Relaxed structures from a DFT study of SiHCl3 adsorbed on Si-terminated C54-TiSi2(111) precovered with 8.8 Si per nm²

They can include metastable forms and reference structures, such as a clean host or a free molecule. Learned potentials proposed many of the starting structures, and made any amorphous part.

A slab (Cl3HSi61Ti24), relaxed in rev-vdW-DF2 with the first 30 atoms held:
89
Lattice="11.8869 0 0 -3.2621 11.4608 0 0 0 27.5" pbc="T T F"
Si 0.07 2.651 6
Si 6.014 2.651 6
Si 2.945 6.471 6
Si 8.889 6.471 6
Si -0.123 10.292 6
Si 5.82 10.292 6
Si 3.042 1.896 6.934
Si 8.986 1.896 6.934
Si -0.026 5.716 6.934
Si 5.917 5.716 6.934
Si 2.849 9.536 6.934
Si 8.792 9.536 6.934
Ti 5.072 0.384 7.256
Ti 11.016 0.384 7.256
Ti 2.004 4.204 7.256
Ti 7.947 4.204 7.256
Ti -1.065 8.024 7.256
Ti 4.879 8.024 7.256
Ti -0.968 3.448 8.19
Ti 4.975 3.448 8.19
Ti 1.907 7.269 8.19
Ti 7.85 7.269 8.19
Ti -1.162 11.089 8.19
Ti 4.782 11.089 8.19
Si 1.062 1.936 8.512
Si 7.005 1.936 8.512
Si 3.937 5.757 8.512
Si 9.88 5.757 8.512
Si 0.868 9.577 8.512
Si 6.812 9.577 8.512
Si 4.015 1.183 9.428
Si 9.96 1.184 9.428
Si 0.948 5.003 9.428
Si 6.891 5.004 9.427
Si -2.12 8.824 9.427
Si 3.823 8.824 9.428
Si 2.915 3.441 9.703
Si 8.857 3.442 9.701
Si -0.153 7.261 9.701
Si 5.789 7.261 9.702
Si 2.721 11.083 9.703
Si 8.665 11.082 9.703
Si -0.038 2.656 10.684
Si 5.903 2.654 10.684
Si 2.835 6.475 10.684
Si 8.778 6.474 10.683
Si -0.235 10.295 10.684
Si 5.71 10.295 10.684
Ti 2.023 1.16 10.993
Ti 7.967 1.16 10.992
Ti -1.045 4.981 10.989
Ti 4.898 4.98 10.991
Ti 1.83 8.8 10.99
Ti 7.773 8.799 10.987
Ti 4.931 0.385 11.933
Ti 10.875 0.387 11.932
Ti 1.865 4.205 11.932
Ti 7.806 4.206 11.932
Ti -1.203 8.025 11.928
Ti 4.738 8.025 11.931
Si 3.924 2.742 12.175
Si 9.866 2.745 12.167
Si 0.857 6.563 12.172
Si 6.798 6.562 12.174
Si -2.216 10.381 12.176
Si 3.731 10.383 12.175
Si 0.954 1.892 13.205
Si 6.897 1.894 13.203
Si 3.831 5.714 13.202
Si 9.772 5.715 13.199
Si 0.767 9.535 13.201
Si 6.706 9.531 13.195
Si 2.865 0.422 13.572
Si 8.807 0.426 13.567
Si 5.742 4.244 13.57
Si -0.201 4.251 13.566
Si 2.674 8.063 13.57
Si 8.618 8.061 13.563
Si 4.8 1.963 14.347
Si 10.736 1.984 14.338
Si 1.734 5.785 14.345
Si 7.676 5.787 14.347
Si -1.328 9.591 14.34
Si 4.611 9.602 14.348
H 7.883 10.75 15.565
Si 7.924 10.679 17.041
Cl 8.076 8.719 17.608
Cl 0.911 0.275 17.724
Cl 9.465 0.018 17.804

A slab (Cl3HSi61Ti24), relaxed in rev-vdW-DF2 with the first 30 atoms held:
89
Lattice="11.8869 0 0 -3.2621 11.4608 0 0 0 27.5" pbc="T T F"
Si 0.07 2.651 6
Si 6.014 2.651 6
Si 2.945 6.471 6
Si 8.889 6.471 6
Si -0.123 10.292 6
Si 5.82 10.292 6
Si 3.042 1.896 6.934
Si 8.986 1.896 6.934
Si -0.026 5.716 6.934
Si 5.917 5.716 6.934
Si 2.849 9.536 6.934
Si 8.792 9.536 6.934
Ti 5.072 0.384 7.256
Ti 11.016 0.384 7.256
Ti 2.004 4.204 7.256
Ti 7.947 4.204 7.256
Ti -1.065 8.024 7.256
Ti 4.879 8.024 7.256
Ti -0.968 3.448 8.19
Ti 4.975 3.448 8.19
Ti 1.907 7.269 8.19
Ti 7.85 7.269 8.19
Ti -1.162 11.089 8.19
Ti 4.782 11.089 8.19
Si 1.062 1.936 8.512
Si 7.005 1.936 8.512
Si 3.937 5.757 8.512
Si 9.88 5.757 8.512
Si 0.868 9.577 8.512
Si 6.812 9.577 8.512
Si 4.016 1.183 9.428
Si 9.959 1.184 9.428
Si 0.948 5.004 9.427
Si 6.891 5.004 9.428
Si -2.121 8.824 9.428
Si 3.822 8.824 9.428
Si 2.915 3.441 9.701
Si 8.858 3.442 9.702
Si -0.154 7.262 9.703
Si 5.789 7.262 9.702
Si 2.721 11.082 9.702
Si 8.664 11.082 9.702
Si -0.04 2.654 10.682
Si 5.904 2.654 10.684
Si 2.834 6.475 10.682
Si 8.779 6.475 10.685
Si -0.233 10.296 10.684
Si 5.71 10.295 10.684
Ti 2.023 1.16 10.99
Ti 7.967 1.159 10.991
Ti -1.045 4.979 10.991
Ti 4.898 4.98 10.989
Ti 1.83 8.801 10.992
Ti 7.774 8.8 10.992
Ti 4.932 0.385 11.933
Ti 10.875 0.386 11.931
Ti 1.865 4.205 11.929
Ti 7.806 4.205 11.932
Ti -1.204 8.026 11.933
Ti 4.737 8.026 11.932
Si 3.924 2.742 12.173
Si 9.867 2.743 12.171
Si 0.856 6.563 12.174
Si 6.797 6.563 12.171
Si -2.212 10.384 12.17
Si 3.73 10.382 12.174
Si 0.958 1.897 13.202
Si 6.9 1.894 13.202
Si 3.83 5.714 13.197
Si 9.773 5.715 13.198
Si 0.762 9.534 13.204
Si 6.705 9.532 13.201
Si 2.865 0.426 13.567
Si 8.808 0.419 13.567
Si -0.199 4.246 13.564
Si 5.738 4.243 13.566
Si 2.67 8.061 13.57
Si 8.618 8.066 13.573
Si 4.802 1.964 14.345
Si 10.744 1.956 14.338
Si 1.735 5.782 14.344
Si 7.671 5.787 14.341
Si -1.338 9.61 14.342
Si 4.608 9.602 14.344
H 9.594 4.185 16.399
Cl -1.136 6.803 16.886
Si 10.433 4.847 17.419
Cl 0.35 3.887 17.557
Cl 9.489 4.792 19.23

A slab (Cl3HSi61Ti24), relaxed in rev-vdW-DF2 with the first 30 atoms held:
89
Lattice="11.8869 0 0 -3.2621 11.4608 0 0 0 27.5" pbc="T T F"
Si 0.07 2.651 6
Si 6.014 2.651 6
Si 2.945 6.471 6
Si 8.889 6.471 6
Si -0.123 10.292 6
Si 5.82 10.292 6
Si 3.042 1.896 6.934
Si 8.986 1.896 6.934
Si -0.026 5.716 6.934
Si 5.917 5.716 6.934
Si 2.849 9.536 6.934
Si 8.792 9.536 6.934
Ti 5.072 0.384 7.256
Ti 11.016 0.384 7.256
Ti 2.004 4.204 7.256
Ti 7.947 4.204 7.256
Ti -1.065 8.024 7.256
Ti 4.879 8.024 7.256
Ti -0.968 3.448 8.19
Ti 4.975 3.448 8.19
Ti 1.907 7.269 8.19
Ti 7.85 7.269 8.19
Ti -1.162 11.089 8.19
Ti 4.782 11.089 8.19
Si 1.062 1.936 8.512
Si 7.005 1.936 8.512
Si 3.937 5.757 8.512
Si 9.88 5.757 8.512
Si 0.868 9.577 8.512
Si 6.812 9.577 8.512
Si 4.017 1.184 9.427
Si 9.96 1.184 9.428
Si 0.948 5.004 9.428
Si 6.89 5.003 9.428
Si -2.121 8.824 9.427
Si 3.823 8.824 9.428
Si 2.915 3.442 9.703
Si 8.858 3.442 9.703
Si -0.155 7.262 9.701
Si 5.79 7.262 9.703
Si 2.721 11.082 9.701
Si 8.664 11.082 9.702
Si -0.04 2.655 10.684
Si 5.902 2.654 10.684
Si 2.836 6.476 10.684
Si 8.778 6.474 10.684
Si -0.234 10.294 10.683
Si 5.71 10.295 10.684
Ti 2.023 1.158 10.987
Ti 7.967 1.16 10.991
Ti -1.045 4.98 10.992
Ti 4.898 4.98 10.993
Ti 1.83 8.802 10.99
Ti 7.773 8.8 10.991
Ti 4.934 0.384 11.928
Ti 10.875 0.385 11.931
Ti 1.863 4.207 11.932
Ti 7.806 4.205 11.933
Ti -1.206 8.026 11.932
Ti 4.74 8.026 11.932
Si 3.921 2.741 12.176
Si 9.868 2.742 12.175
Si 0.854 6.565 12.167
Si 6.799 6.562 12.175
Si -2.214 10.383 12.173
Si 3.732 10.383 12.172
Si 0.956 1.891 13.195
Si 6.904 1.894 13.201
Si 3.828 5.712 13.205
Si 9.772 5.714 13.203
Si 0.76 9.535 13.199
Si 6.706 9.534 13.202
Si 2.868 0.42 13.563
Si 8.811 0.423 13.57
Si -0.205 4.246 13.567
Si 5.74 4.242 13.572
Si 2.674 8.071 13.566
Si 8.616 8.065 13.57
Si 4.808 1.951 14.34
Si 10.748 1.962 14.348
Si 1.724 5.804 14.339
Si 7.675 5.783 14.347
Si -1.336 9.607 14.347
Si 4.609 9.605 14.345
H 2.124 3.107 15.571
Si 2.167 3.026 17.047
Cl 2.329 1.063 17.6
Cl 3.775 4.086 17.736
Cl 0.441 3.812 17.815

A slab (Cl3HSi61Ti24), relaxed in rev-vdW-DF2 with the first 30 atoms held:
89
Lattice="11.8869 0 0 -3.2621 11.4608 0 0 0 27.5" pbc="T T F"
Si 0.07 2.651 6
Si 6.014 2.651 6
Si 2.945 6.471 6
Si 8.889 6.471 6
Si -0.123 10.292 6
Si 5.82 10.292 6
Si 3.042 1.896 6.934
Si 8.986 1.896 6.934
Si -0.026 5.716 6.934
Si 5.917 5.716 6.934
Si 2.849 9.536 6.934
Si 8.792 9.536 6.934
Ti 5.072 0.384 7.256
Ti 11.016 0.384 7.256
Ti 2.004 4.204 7.256
Ti 7.947 4.204 7.256
Ti -1.065 8.024 7.256
Ti 4.879 8.024 7.256
Ti -0.968 3.448 8.19
Ti 4.975 3.448 8.19
Ti 1.907 7.269 8.19
Ti 7.85 7.269 8.19
Ti -1.162 11.089 8.19
Ti 4.782 11.089 8.19
Si 1.062 1.936 8.512
Si 7.005 1.936 8.512
Si 3.937 5.757 8.512
Si 9.88 5.757 8.512
Si 0.868 9.577 8.512
Si 6.812 9.577 8.512
Si 4.016 1.184 9.427
Si 9.96 1.183 9.428
Si 0.948 5.004 9.428
Si 6.892 5.004 9.427
Si -2.122 8.824 9.428
Si 3.823 8.824 9.428
Si 2.914 3.441 9.702
Si 8.859 3.441 9.701
Si -0.154 7.262 9.703
Si 5.79 7.262 9.703
Si 2.72 11.082 9.701
Si 8.665 11.082 9.703
Si -0.039 2.655 10.684
Si 5.903 2.654 10.683
Si 2.835 6.475 10.684
Si 8.777 6.475 10.684
Si -0.234 10.295 10.684
Si 5.712 10.296 10.684
Ti 2.023 1.16 10.991
Ti 7.967 1.161 10.989
Ti -1.045 4.98 10.991
Ti 4.898 4.979 10.987
Ti 1.83 8.8 10.993
Ti 7.773 8.8 10.993
Ti 4.931 0.385 11.932
Ti 10.877 0.385 11.932
Ti 1.864 4.205 11.931
Ti 7.809 4.205 11.928
Ti -1.206 8.025 11.933
Ti 4.738 8.027 11.932
Si 3.923 2.742 12.174
Si 9.869 2.743 12.172
Si 0.857 6.563 12.175
Si 6.796 6.561 12.176
Si -2.213 10.382 12.175
Si 3.729 10.385 12.167
Si 0.956 1.894 13.202
Si 6.897 1.894 13.199
Si 3.831 5.711 13.195
Si 9.779 5.715 13.201
Si 0.76 9.534 13.203
Si 6.704 9.532 13.205
Si 2.867 0.424 13.57
Si 8.811 0.43 13.566
Si -0.201 4.244 13.57
Si 5.743 4.24 13.563
Si 2.67 8.067 13.567
Si 8.614 8.062 13.572
Si 4.801 1.966 14.347
Si 10.746 1.965 14.345
Si 1.737 5.782 14.348
Si 7.684 5.771 14.34
Si -1.337 9.603 14.347
Si 4.6 9.625 14.339
H 4.995 6.934 15.568
Si 5.042 6.85 17.044
Cl 5.18 4.884 17.594
Cl 6.669 7.886 17.727
Cl 3.332 7.66 17.821

A slab (Cl3HSi61Ti24), relaxed in rev-vdW-DF2 with the first 30 atoms held:
89
Lattice="11.8869 0 0 -3.2621 11.4608 0 0 0 27.5" pbc="T T F"
Si 0.07 2.651 6
Si 6.014 2.651 6
Si 2.945 6.471 6
Si 8.889 6.471 6
Si -0.123 10.292 6
Si 5.82 10.292 6
Si 3.042 1.896 6.934
Si 8.986 1.896 6.934
Si -0.026 5.716 6.934
Si 5.917 5.716 6.934
Si 2.849 9.536 6.934
Si 8.792 9.536 6.934
Ti 5.072 0.384 7.256
Ti 11.016 0.384 7.256
Ti 2.004 4.204 7.256
Ti 7.947 4.204 7.256
Ti -1.065 8.024 7.256
Ti 4.879 8.024 7.256
Ti -0.968 3.448 8.19
Ti 4.975 3.448 8.19
Ti 1.907 7.269 8.19
Ti 7.85 7.269 8.19
Ti -1.162 11.089 8.19
Ti 4.782 11.089 8.19
Si 1.062 1.936 8.512
Si 7.005 1.936 8.512
Si 3.937 5.757 8.512
Si 9.88 5.757 8.512
Si 0.868 9.577 8.512
Si 6.812 9.577 8.512
Si 4.016 1.184 9.427
Si 9.96 1.183 9.428
Si 0.948 5.004 9.428
Si 6.892 5.004 9.427
Si -2.122 8.824 9.428
Si 3.823 8.824 9.428
Si 2.914 3.441 9.701
Si 8.859 3.441 9.701
Si -0.154 7.262 9.703
Si 5.79 7.262 9.703
Si 2.72 11.082 9.701
Si 8.665 11.082 9.703
Si -0.04 2.655 10.684
Si 5.903 2.654 10.683
Si 2.835 6.475 10.684
Si 8.777 6.475 10.684
Si -0.234 10.295 10.684
Si 5.711 10.296 10.684
Ti 2.023 1.159 10.991
Ti 7.967 1.161 10.99
Ti -1.045 4.98 10.991
Ti 4.898 4.978 10.987
Ti 1.83 8.8 10.992
Ti 7.773 8.8 10.993
Ti 4.931 0.385 11.932
Ti 10.877 0.385 11.932
Ti 1.863 4.205 11.931
Ti 7.808 4.205 11.928
Ti -1.206 8.025 11.933
Ti 4.738 8.027 11.932
Si 3.923 2.742 12.173
Si 9.868 2.743 12.172
Si 0.856 6.562 12.175
Si 6.796 6.561 12.176
Si -2.213 10.382 12.175
Si 3.729 10.385 12.167
Si 0.956 1.893 13.202
Si 6.897 1.894 13.199
Si 3.83 5.711 13.195
Si 9.778 5.715 13.201
Si 0.76 9.535 13.203
Si 6.703 9.532 13.205
Si 2.866 0.424 13.57
Si 8.811 0.43 13.566
Si -0.201 4.243 13.57
Si 5.743 4.241 13.563
Si 2.669 8.066 13.567
Si 8.614 8.062 13.572
Si 4.801 1.966 14.347
Si 10.745 1.964 14.345
Si 1.736 5.781 14.347
Si 7.683 5.772 14.341
Si -1.337 9.604 14.347
Si 4.599 9.624 14.339
H 4.988 6.928 15.573
Si 5.012 6.834 17.048
Cl 5.139 4.863 17.586
Cl 3.29 7.638 17.804
Cl 6.627 7.863 17.764
